Relaxed structures from a DFT study of an adlayer of atomic Ti on N/Ti-terminated TiN(100)

They can include metastable forms and reference structures, such as a clean host or a free molecule. Learned potentials proposed many of the starting structures, and made any amorphous part.

A slab (N48Ti63, net moment 1.9 μB), relaxed in rev-vdW-DF2 with the first 48 atoms held:
111
Lattice="10.7848 0 0 -4.148 9.9552 0 0 0 22.5" pbc="T T F"
N 0.01 0 6
Ti 2.084 0.415 6
N 4.158 0.83 6
Ti 6.232 1.244 6
N 8.306 1.659 6
Ti -0.405 2.074 6
N 1.669 2.489 6
Ti 3.743 2.904 6
N 5.817 3.318 6
Ti 7.891 3.733 6
N -0.82 4.148 6
Ti 1.254 4.563 6
N 3.328 4.978 6
Ti 5.402 5.392 6
N 7.476 5.807 6
Ti -1.234 6.222 6
N 0.84 6.637 6
Ti 2.914 7.052 6
N 4.988 7.466 6
Ti 7.062 7.881 6
N -1.649 8.296 6
Ti 0.425 8.711 6
N 2.499 9.126 6
Ti 4.573 9.54 6
Ti 0.01 0 8.115
N 2.084 0.415 8.115
Ti 4.158 0.83 8.115
N 6.232 1.244 8.115
Ti 8.306 1.659 8.115
N -0.405 2.074 8.115
Ti 1.669 2.489 8.115
N 3.743 2.904 8.115
Ti 5.817 3.318 8.115
N 7.891 3.733 8.115
Ti -0.82 4.148 8.115
N 1.254 4.563 8.115
Ti 3.328 4.978 8.115
N 5.402 5.392 8.115
Ti 7.476 5.807 8.115
N -1.234 6.222 8.115
Ti 0.84 6.637 8.115
N 2.914 7.052 8.115
Ti 4.988 7.466 8.115
N 7.062 7.881 8.115
Ti -1.649 8.296 8.115
N 0.425 8.711 8.115
Ti 2.499 9.126 8.115
N 4.573 9.54 8.115
N 8.304 1.656 10.219
N 1.675 2.485 10.218
N 5.816 3.317 10.225
N -0.82 4.148 10.207
N 3.33 4.979 10.225
N 7.47 5.811 10.218
N 0.842 6.64 10.219
N -1.649 8.298 10.225
N -4.139 9.953 10.225
Ti 2.1 0.414 10.273
N 4.164 0.825 10.259
Ti 6.226 1.23 10.278
Ti -0.401 2.071 10.258
Ti 3.75 2.889 10.273
Ti 7.887 3.736 10.258
Ti 1.259 4.56 10.258
Ti 5.395 5.407 10.273
Ti -1.238 6.225 10.258
Ti 2.919 7.066 10.278
N 4.981 7.471 10.259
Ti 7.046 7.882 10.273
Ti 0.436 8.722 10.278
N 2.499 9.126 10.277
Ti 4.561 9.53 10.278
Ti 0.022 0.005 12.284
Ti 8.318 1.677 12.27
N -0.393 2.083 12.332
Ti 1.678 2.483 12.28
Ti 5.817 3.332 12.284
N 7.895 3.747 12.332
Ti -0.82 4.148 12.267
N 1.25 4.549 12.332
Ti 3.329 4.964 12.284
Ti 7.468 5.813 12.28
N -1.246 6.213 12.332
Ti 0.828 6.619 12.27
Ti -1.662 8.291 12.284
N 2.091 0.412 12.363
Ti 4.174 0.819 12.417
N 6.243 1.255 12.374
N 3.748 2.899 12.363
N 5.397 5.397 12.363
N 2.902 7.04 12.374
Ti 4.972 7.477 12.417
N 7.055 7.884 12.363
N 0.419 8.696 12.374
N 4.579 9.555 12.374
Ti 2.499 9.126 12.452
Ti -0.372 2.186 14.333
Ti 7.982 3.807 14.333
Ti 1.164 4.489 14.333
Ti -1.268 6.11 14.333
Ti 2.015 0.455 14.382
Ti 6.39 1.498 14.39
Ti 3.68 2.952 14.382
Ti 5.466 5.344 14.382
Ti 2.755 6.798 14.39
Ti 7.131 7.841 14.382
Ti 0.252 8.467 14.39
Ti 4.746 9.784 14.39
Ti 2.499 9.126 15.641
Ti 4.29 0.742 15.658
Ti 4.856 7.554 15.658

A slab (N48Ti63, net moment 3.8 μB), relaxed in rev-vdW-DF2 with the first 48 atoms held:
111
Lattice="10.7848 0 0 -4.148 9.9552 0 0 0 22.5" pbc="T T F"
N 0.01 0 6
Ti 2.084 0.415 6
N 4.158 0.83 6
Ti 6.232 1.244 6
N 8.306 1.659 6
Ti -0.405 2.074 6
N 1.669 2.489 6
Ti 3.743 2.904 6
N 5.817 3.318 6
Ti 7.891 3.733 6
N -0.82 4.148 6
Ti 1.254 4.563 6
N 3.328 4.978 6
Ti 5.402 5.392 6
N 7.476 5.807 6
Ti -1.234 6.222 6
N 0.84 6.637 6
Ti 2.914 7.052 6
N 4.988 7.466 6
Ti 7.062 7.881 6
N -1.649 8.296 6
Ti 0.425 8.711 6
N 2.499 9.126 6
Ti 4.573 9.54 6
Ti 0.01 0 8.115
N 2.084 0.415 8.115
Ti 4.158 0.83 8.115
N 6.232 1.244 8.115
Ti 8.306 1.659 8.115
N -0.405 2.074 8.115
Ti 1.669 2.489 8.115
N 3.743 2.904 8.115
Ti 5.817 3.318 8.115
N 7.891 3.733 8.115
Ti -0.82 4.148 8.115
N 1.254 4.563 8.115
Ti 3.328 4.978 8.115
N 5.402 5.392 8.115
Ti 7.476 5.807 8.115
N -1.234 6.222 8.115
Ti 0.84 6.637 8.115
N 2.914 7.052 8.115
Ti 4.988 7.466 8.115
N 7.062 7.881 8.115
Ti -1.649 8.296 8.115
N 0.425 8.711 8.115
Ti 2.499 9.126 8.115
N 4.573 9.54 8.115
N 0.007 -0.001 10.219
N 4.166 0.835 10.242
N 8.298 1.654 10.242
N 1.672 2.489 10.219
N -0.826 4.145 10.207
N 3.33 4.98 10.222
N 7.474 5.802 10.211
Ti -1.234 6.222 10.247
N 0.842 6.642 10.211
N 4.986 7.464 10.222
N -1.643 8.299 10.207
Ti 2.091 0.42 10.259
Ti 6.232 1.244 10.27
Ti -0.412 2.069 10.259
Ti 3.764 2.908 10.283
N 5.817 3.304 10.286
Ti 7.865 3.724 10.276
Ti 1.26 4.563 10.255
Ti 5.401 5.368 10.275
Ti 2.915 7.076 10.275
Ti 7.056 7.881 10.255
Ti 0.451 8.72 10.276
N 2.499 9.14 10.286
Ti 4.552 9.537 10.284
Ti 0.033 0 12.279
Ti 4.113 0.824 12.309
Ti 8.351 1.664 12.309
Ti 1.646 2.488 12.279
Ti -0.81 4.144 12.255
N 1.241 4.568 12.329
Ti 3.323 4.984 12.273
Ti 7.469 5.817 12.258
N -1.234 6.222 12.298
Ti 0.847 6.627 12.258
Ti 4.993 7.46 12.273
N 7.075 7.876 12.329
Ti -1.658 8.3 12.255
N 2.084 0.418 12.359
N -0.405 2.071 12.359
N 3.717 2.931 12.368
N 7.899 3.761 12.354
N 5.404 5.385 12.358
N 2.912 7.059 12.358
N 0.417 8.683 12.354
N 4.599 9.513 12.368
Ti 5.823 3.275 12.548
Ti 2.493 9.169 12.548
N 6.232 1.244 12.701
Ti 1.121 4.611 14.334
Ti -1.234 6.222 14.296
Ti 7.195 7.833 14.335
Ti 2.098 0.413 14.384
Ti -0.418 2.076 14.384
Ti 3.463 3.111 14.382
Ti 8.062 4.008 14.369
Ti 5.407 5.532 14.368
Ti 2.909 6.912 14.368
Ti 0.253 8.436 14.369
Ti 4.853 9.333 14.382
Ti 5.074 1.015 14.721
Ti 7.389 1.474 14.722
Ti 5.804 3.354 15.61
Ti 2.511 9.091 15.61

A slab (N48Ti63, net moment 5 μB), relaxed in rev-vdW-DF2 with the first 48 atoms held:
111
Lattice="10.7848 0 0 -4.148 9.9552 0 0 0 22.5" pbc="T T F"
N 0.01 0 6
Ti 2.084 0.415 6
N 4.158 0.83 6
Ti 6.232 1.244 6
N 8.306 1.659 6
Ti -0.405 2.074 6
N 1.669 2.489 6
Ti 3.743 2.904 6
N 5.817 3.318 6
Ti 7.891 3.733 6
N -0.82 4.148 6
Ti 1.254 4.563 6
N 3.328 4.978 6
Ti 5.402 5.392 6
N 7.476 5.807 6
Ti -1.234 6.222 6
N 0.84 6.637 6
Ti 2.914 7.052 6
N 4.988 7.466 6
Ti 7.062 7.881 6
N -1.649 8.296 6
Ti 0.425 8.711 6
N 2.499 9.126 6
Ti 4.573 9.54 6
Ti 0.01 0 8.115
N 2.084 0.415 8.115
Ti 4.158 0.83 8.115
N 6.232 1.244 8.115
Ti 8.306 1.659 8.115
N -0.405 2.074 8.115
Ti 1.669 2.489 8.115
N 3.743 2.904 8.115
Ti 5.817 3.318 8.115
N 7.891 3.733 8.115
Ti -0.82 4.148 8.115
N 1.254 4.563 8.115
Ti 3.328 4.978 8.115
N 5.402 5.392 8.115
Ti 7.476 5.807 8.115
N -1.234 6.222 8.115
Ti 0.84 6.637 8.115
N 2.914 7.052 8.115
Ti 4.988 7.466 8.115
N 7.062 7.881 8.115
Ti -1.649 8.296 8.115
N 0.425 8.711 8.115
Ti 2.499 9.126 8.115
N 4.573 9.54 8.115
N 4.156 0.826 10.248
N 8.305 1.656 10.225
N 1.668 2.486 10.222
N 5.817 3.316 10.218
N -0.82 4.149 10.224
N 3.329 4.975 10.217
N 7.478 5.812 10.222
N 0.838 6.642 10.226
N 4.992 7.468 10.225
N 2.498 9.124 10.229
N 0.012 0 10.251
Ti 2.084 0.407 10.279
Ti 6.226 1.239 10.275
Ti -0.406 2.066 10.277
Ti 3.745 2.894 10.273
Ti 7.893 3.733 10.268
Ti 1.251 4.566 10.266
Ti 5.404 5.392 10.268
Ti -1.236 6.234 10.277
Ti 2.914 7.053 10.27
Ti 7.07 7.892 10.279
N -1.649 8.299 10.26
Ti 0.415 8.714 10.281
Ti 4.581 9.542 10.28
Ti 8.304 1.657 12.288
Ti 1.661 2.509 12.276
Ti 5.823 3.311 12.281
Ti -0.821 4.153 12.291
Ti 3.323 4.978 12.282
N 5.401 5.381 12.337
Ti 7.477 5.806 12.284
Ti 0.846 6.633 12.291
Ti 4.99 7.464 12.289
Ti 2.501 9.12 12.293
N 2.08 0.429 12.361
Ti 4.159 0.822 12.362
N 6.234 1.24 12.362
N -0.418 2.082 12.362
N 3.749 2.909 12.351
N 7.889 3.736 12.352
N 1.252 4.563 12.359
N -1.233 6.229 12.364
N 2.925 7.045 12.354
N 7.063 7.879 12.374
Ti -1.65 8.311 12.392
N 0.43 8.707 12.376
N 4.569 9.536 12.369
Ti -4.138 9.951 12.374
Ti 5.373 5.337 14.335
Ti 2.028 0.745 14.383
Ti 6.27 1.295 14.377
Ti -0.519 2.139 14.375
Ti 3.801 2.991 14.363
Ti 7.848 3.771 14.351
Ti 1.276 4.569 14.366
Ti -1.21 6.161 14.372
Ti 2.99 6.961 14.353
Ti 6.957 7.675 14.401
Ti 0.607 8.571 14.406
Ti 4.512 9.546 14.387
Ti -1.674 8.418 15.78
Ti 4.107 0.718 15.89
Ti -4.052 9.879 15.854

A slab (N48Ti63, net moment 4.6 μB), relaxed in rev-vdW-DF2 with the first 48 atoms held:
111
Lattice="10.7848 0 0 -4.148 9.9552 0 0 0 22.5" pbc="T T F"
N 0.01 0 6
Ti 2.084 0.415 6
N 4.158 0.83 6
Ti 6.232 1.244 6
N 8.306 1.659 6
Ti -0.405 2.074 6
N 1.669 2.489 6
Ti 3.743 2.904 6
N 5.817 3.318 6
Ti 7.891 3.733 6
N -0.82 4.148 6
Ti 1.254 4.563 6
N 3.328 4.978 6
Ti 5.402 5.392 6
N 7.476 5.807 6
Ti -1.234 6.222 6
N 0.84 6.637 6
Ti 2.914 7.052 6
N 4.988 7.466 6
Ti 7.062 7.881 6
N -1.649 8.296 6
Ti 0.425 8.711 6
N 2.499 9.126 6
Ti 4.573 9.54 6
Ti 0.01 0 8.115
N 2.084 0.415 8.115
Ti 4.158 0.83 8.115
N 6.232 1.244 8.115
Ti 8.306 1.659 8.115
N -0.405 2.074 8.115
Ti 1.669 2.489 8.115
N 3.743 2.904 8.115
Ti 5.817 3.318 8.115
N 7.891 3.733 8.115
Ti -0.82 4.148 8.115
N 1.254 4.563 8.115
Ti 3.328 4.978 8.115
N 5.402 5.392 8.115
Ti 7.476 5.807 8.115
N -1.234 6.222 8.115
Ti 0.84 6.637 8.115
N 2.914 7.052 8.115
Ti 4.988 7.466 8.115
N 7.062 7.881 8.115
Ti -1.649 8.296 8.115
N 0.425 8.711 8.115
Ti 2.499 9.126 8.115
N 4.573 9.54 8.115
N 0.013 0.004 10.224
N 8.302 1.66 10.222
N 1.668 2.486 10.231
N 5.816 3.316 10.223
N -0.821 4.152 10.24
N 3.327 4.973 10.222
N 7.479 5.81 10.223
N 0.839 6.639 10.228
N 4.992 7.467 10.217
N 2.496 9.124 10.223
Ti 2.093 0.412 10.279
N 4.155 0.826 10.256
Ti 6.219 1.241 10.276
Ti -0.407 2.082 10.273
Ti 3.743 2.89 10.278
Ti 7.895 3.736 10.272
Ti 1.248 4.56 10.275
Ti 5.405 5.39 10.265
Ti -1.235 6.228 10.279
Ti 2.914 7.049 10.267
Ti 7.075 7.886 10.277
N -1.646 8.298 10.254
Ti 0.416 8.716 10.277
Ti 4.572 9.541 10.266
Ti -0.002 0.004 12.284
Ti 8.298 1.657 12.283
Ti 1.663 2.497 12.294
Ti 5.813 3.314 12.284
Ti 3.331 4.97 12.287
N 5.409 5.391 12.343
Ti 7.476 5.813 12.284
Ti 0.845 6.624 12.288
N 2.93 7.039 12.344
Ti 4.994 7.47 12.283
Ti 2.512 9.122 12.284
N 2.072 0.427 12.376
Ti 4.151 0.817 12.404
N 6.229 1.239 12.362
N -0.422 2.081 12.351
N 3.744 2.897 12.366
N 7.88 3.737 12.352
Ti -0.821 4.149 12.351
N 1.254 4.562 12.373
N -1.236 6.229 12.353
N 7.064 7.888 12.364
Ti -1.641 8.316 12.389
N 0.439 8.7 12.375
N 4.572 9.54 12.354
Ti 5.376 5.418 14.34
Ti 3.065 7.003 14.339
Ti 1.843 0.573 14.4
Ti 6.282 1.261 14.379
Ti -0.53 2.035 14.367
Ti 3.806 2.966 14.382
Ti 7.807 3.732 14.366
Ti 1.327 4.582 14.395
Ti -1.314 6.236 14.377
Ti 7.004 7.876 14.379
Ti 0.695 8.545 14.39
Ti 4.552 9.499 14.359
Ti 4.086 0.683 15.711
Ti -1.537 8.474 15.764
Ti -0.815 4.16 15.874

A slab (N48Ti64), relaxed in rev-vdW-DF2 with the first 48 atoms held:
112
Lattice="10.7848 0 0 -4.148 9.9552 0 0 0 22.5" pbc="T T F"
N 0.01 0 6
Ti 2.084 0.415 6
N 4.158 0.83 6
Ti 6.232 1.244 6
N 8.306 1.659 6
Ti -0.405 2.074 6
N 1.669 2.489 6
Ti 3.743 2.904 6
N 5.817 3.318 6
Ti 7.891 3.733 6
N -0.82 4.148 6
Ti 1.254 4.563 6
N 3.328 4.978 6
Ti 5.402 5.392 6
N 7.476 5.807 6
Ti -1.234 6.222 6
N 0.84 6.637 6
Ti 2.914 7.052 6
N 4.988 7.466 6
Ti 7.062 7.881 6
N -1.649 8.296 6
Ti 0.425 8.711 6
N 2.499 9.126 6
Ti 4.573 9.54 6
Ti 0.01 0 8.115
N 2.084 0.415 8.115
Ti 4.158 0.83 8.115
N 6.232 1.244 8.115
Ti 8.306 1.659 8.115
N -0.405 2.074 8.115
Ti 1.669 2.489 8.115
N 3.743 2.904 8.115
Ti 5.817 3.318 8.115
N 7.891 3.733 8.115
Ti -0.82 4.148 8.115
N 1.254 4.563 8.115
Ti 3.328 4.978 8.115
N 5.402 5.392 8.115
Ti 7.476 5.807 8.115
N -1.234 6.222 8.115
Ti 0.84 6.637 8.115
N 2.914 7.052 8.115
Ti 4.988 7.466 8.115
N 7.062 7.881 8.115
Ti -1.649 8.296 8.115
N 0.425 8.711 8.115
Ti 2.499 9.126 8.115
N 4.573 9.54 8.115
N 0.005 0.003 10.218
N 4.163 0.826 10.218
N 1.664 2.492 10.218
N 5.823 3.315 10.218
N 3.323 4.981 10.218
N 7.482 5.803 10.218
N 4.982 7.47 10.218
N -1.644 8.292 10.218
Ti 2.084 0.415 10.255
Ti 6.246 1.235 10.277
N 8.306 1.659 10.261
Ti -0.419 2.083 10.276
Ti 3.743 2.903 10.255
Ti 7.905 3.724 10.277
N -0.82 4.148 10.261
Ti 1.24 4.572 10.277
Ti 5.402 5.392 10.255
Ti -1.22 6.213 10.276
N 0.84 6.637 10.261
Ti 2.899 7.061 10.276
Ti 7.062 7.881 10.255
Ti 0.439 8.701 10.277
N 2.499 9.126 10.261
Ti 4.559 9.55 10.277
N 2.084 0.415 12.333
Ti 4.145 0.838 12.273
Ti 1.681 2.48 12.273
N 3.743 2.903 12.333
Ti 5.804 3.326 12.273
Ti 3.341 4.969 12.273
N 5.402 5.392 12.333
Ti 7.464 5.815 12.273
Ti 5 7.458 12.273
N 7.061 7.881 12.333
Ti -1.662 8.304 12.273
Ti -4.126 9.947 12.273
N 6.229 1.246 12.365
Ti 8.306 1.659 12.409
N -0.402 2.072 12.365
N 7.888 3.735 12.365
Ti -0.82 4.148 12.409
N 1.257 4.56 12.365
N -1.238 6.224 12.365
Ti 0.84 6.637 12.41
N 2.917 7.049 12.365
N 0.422 8.713 12.365
Ti 2.499 9.125 12.409
N 4.576 9.538 12.365
Ti 2.083 0.414 14.341
Ti 3.743 2.904 14.341
Ti 5.402 5.392 14.341
Ti 7.061 7.88 14.341
Ti 6.048 1.366 14.387
Ti -0.222 1.952 14.387
Ti 7.707 3.856 14.386
Ti 1.438 4.439 14.386
Ti -1.418 6.345 14.386
Ti 3.097 6.929 14.386
Ti 0.241 8.833 14.386
Ti 4.756 9.418 14.387
Ti 8.306 1.659 15.722
Ti -0.82 4.149 15.72
Ti 0.84 6.636 15.717
Ti 2.499 9.125 15.722

A slab (N48Ti64), relaxed in rev-vdW-DF2 with the first 48 atoms held:
112
Lattice="10.7848 0 0 -4.148 9.9552 0 0 0 22.5" pbc="T T F"
N 0.01 0 6
Ti 2.084 0.415 6
N 4.158 0.83 6
Ti 6.232 1.244 6
N 8.306 1.659 6
Ti -0.405 2.074 6
N 1.669 2.489 6
Ti 3.743 2.904 6
N 5.817 3.318 6
Ti 7.891 3.733 6
N -0.82 4.148 6
Ti 1.254 4.563 6
N 3.328 4.978 6
Ti 5.402 5.392 6
N 7.476 5.807 6
Ti -1.234 6.222 6
N 0.84 6.637 6
Ti 2.914 7.052 6
N 4.988 7.466 6
Ti 7.062 7.881 6
N -1.649 8.296 6
Ti 0.425 8.711 6
N 2.499 9.126 6
Ti 4.573 9.54 6
Ti 0.01 0 8.115
N 2.084 0.415 8.115
Ti 4.158 0.83 8.115
N 6.232 1.244 8.115
Ti 8.306 1.659 8.115
N -0.405 2.074 8.115
Ti 1.669 2.489 8.115
N 3.743 2.904 8.115
Ti 5.817 3.318 8.115
N 7.891 3.733 8.115
Ti -0.82 4.148 8.115
N 1.254 4.563 8.115
Ti 3.328 4.978 8.115
N 5.402 5.392 8.115
Ti 7.476 5.807 8.115
N -1.234 6.222 8.115
Ti 0.84 6.637 8.115
N 2.914 7.052 8.115
Ti 4.988 7.466 8.115
N 7.062 7.881 8.115
Ti -1.649 8.296 8.115
N 0.425 8.711 8.115
Ti 2.499 9.126 8.115
N 4.573 9.54 8.115
N 0.01 0 10.223
N 8.305 1.656 10.22
N 1.675 2.485 10.245
N 5.815 3.317 10.22
N -0.815 4.145 10.212
N 3.328 4.978 10.223
N 7.472 5.81 10.212
N 0.842 6.638 10.22
N 4.982 7.47 10.245
N -1.649 8.299 10.22
Ti 2.097 0.421 10.273
N 4.161 0.828 10.264
Ti 6.223 1.23 10.282
Ti -0.391 2.073 10.268
Ti 3.742 2.889 10.273
Ti 7.891 3.733 10.256
Ti 1.26 4.551 10.268
Ti 5.396 5.405 10.268
Ti -1.235 6.222 10.256
Ti 2.915 7.066 10.273
Ti 7.048 7.882 10.268
Ti 0.434 8.725 10.282
N 2.496 9.127 10.264
Ti 4.56 9.534 10.273
Ti 0.01 0 12.274
Ti 8.311 1.676 12.272
N -0.394 2.079 12.346
Ti 5.831 3.33 12.272
N 7.897 3.742 12.338
Ti -0.82 4.148 12.271
N 1.254 4.551 12.346
Ti 3.328 4.978 12.274
N 5.403 5.404 12.346
Ti 7.477 5.807 12.271
N -1.24 6.213 12.338
Ti 0.826 6.625 12.272
N 7.051 7.876 12.346
Ti -1.655 8.279 12.272
N 2.084 0.401 12.369
Ti 4.16 0.828 12.412
N 6.238 1.253 12.378
Ti 1.69 2.475 12.369
N 3.756 2.908 12.369
N 2.901 7.047 12.369
Ti 4.967 7.48 12.369
N 0.419 8.702 12.378
Ti 2.497 9.127 12.412
N 4.573 9.554 12.369
Ti 7.937 3.802 14.346
Ti -1.28 6.153 14.346
Ti 1.933 0.19 14.392
Ti 6.341 1.407 14.398
Ti -0.412 2.183 14.363
Ti 3.893 3.13 14.392
Ti 1.151 4.527 14.363
Ti 5.506 5.427 14.363
Ti 2.765 6.825 14.392
Ti 7.069 7.772 14.363
Ti 0.316 8.547 14.398
Ti 4.724 9.765 14.392
Ti 4.073 0.886 15.716
Ti 2.584 9.069 15.716
Ti 1.83 2.381 15.776
Ti 4.827 7.574 15.776

A slab (N48Ti65), relaxed in rev-vdW-DF2 with the first 48 atoms held:
113
Lattice="10.7848 0 0 -4.148 9.9552 0 0 0 22.5" pbc="T T F"
N 0.01 0 6
Ti 2.084 0.415 6
N 4.158 0.83 6
Ti 6.232 1.244 6
N 8.306 1.659 6
Ti -0.405 2.074 6
N 1.669 2.489 6
Ti 3.743 2.904 6
N 5.817 3.318 6
Ti 7.891 3.733 6
N -0.82 4.148 6
Ti 1.254 4.563 6
N 3.328 4.978 6
Ti 5.402 5.392 6
N 7.476 5.807 6
Ti -1.234 6.222 6
N 0.84 6.637 6
Ti 2.914 7.052 6
N 4.988 7.466 6
Ti 7.062 7.881 6
N -1.649 8.296 6
Ti 0.425 8.711 6
N 2.499 9.126 6
Ti 4.573 9.54 6
Ti 0.01 0 8.115
N 2.084 0.415 8.115
Ti 4.158 0.83 8.115
N 6.232 1.244 8.115
Ti 8.306 1.659 8.115
N -0.405 2.074 8.115
Ti 1.669 2.489 8.115
N 3.743 2.904 8.115
Ti 5.817 3.318 8.115
N 7.891 3.733 8.115
Ti -0.82 4.148 8.115
N 1.254 4.563 8.115
Ti 3.328 4.978 8.115
N 5.402 5.392 8.115
Ti 7.476 5.807 8.115
N -1.234 6.222 8.115
Ti 0.84 6.637 8.115
N 2.914 7.052 8.115
Ti 4.988 7.466 8.115
N 7.062 7.881 8.115
Ti -1.649 8.296 8.115
N 0.425 8.711 8.115
Ti 2.499 9.126 8.115
N 4.573 9.54 8.115
N 8.304 1.66 10.222
N 1.675 2.488 10.215
N -0.824 4.15 10.221
N 3.331 4.976 10.219
N 0.832 6.642 10.22
N 4.991 7.461 10.215
N -1.65 8.297 10.248
N 2.495 9.129 10.221
N -4.134 9.953 10.228
Ti 2.093 0.409 10.27
N 4.159 0.831 10.251
Ti 6.226 1.254 10.283
Ti -0.406 2.07 10.261
Ti 3.759 2.899 10.277
N 5.819 3.317 10.259
Ti 7.88 3.735 10.283
Ti 1.252 4.566 10.257
Ti 5.413 5.379 10.278
N 7.475 5.805 10.251
Ti -1.247 6.229 10.279
Ti 2.91 7.052 10.257
Ti 7.071 7.875 10.27
Ti 0.413 8.72 10.279
Ti 4.576 9.543 10.261
N 2.086 0.42 12.344
Ti 8.322 1.648 12.275
N -0.4 2.076 12.347
Ti 1.661 2.503 12.262
Ti -0.807 4.149 12.276
N 1.248 4.564 12.346
Ti 3.312 4.989 12.276
Ti 0.844 6.634 12.28
N 2.91 7.057 12.346
Ti 4.972 7.468 12.262
N 7.058 7.877 12.343
Ti 2.503 9.114 12.276
N 4.573 9.535 12.347
Ti -4.136 9.954 12.303
Ti 4.163 0.84 12.37
N 6.243 1.239 12.38
N 3.746 2.913 12.367
Ti 5.824 3.314 12.403
N 7.9 3.725 12.38
N 5.395 5.386 12.367
Ti 7.469 5.799 12.369
N -1.241 6.226 12.369
Ti -1.658 8.302 12.36
N 0.419 8.715 12.369
Ti 2.018 0.614 14.38
Ti 6.405 1.106 14.407
Ti -0.379 2.033 14.376
Ti 3.584 3.036 14.392
Ti 8.085 3.627 14.407
Ti 1.235 4.586 14.356
Ti 5.219 5.489 14.393
Ti -1.114 6.147 14.392
Ti 2.885 7.061 14.356
Ti 6.851 7.865 14.38
Ti 0.54 8.629 14.392
Ti 4.621 9.533 14.376
Ti 5.827 3.312 15.745
Ti 4.175 0.899 15.86
Ti 7.42 5.767 15.861
Ti -1.707 8.333 15.855
Ti -3.951 9.831 16.154
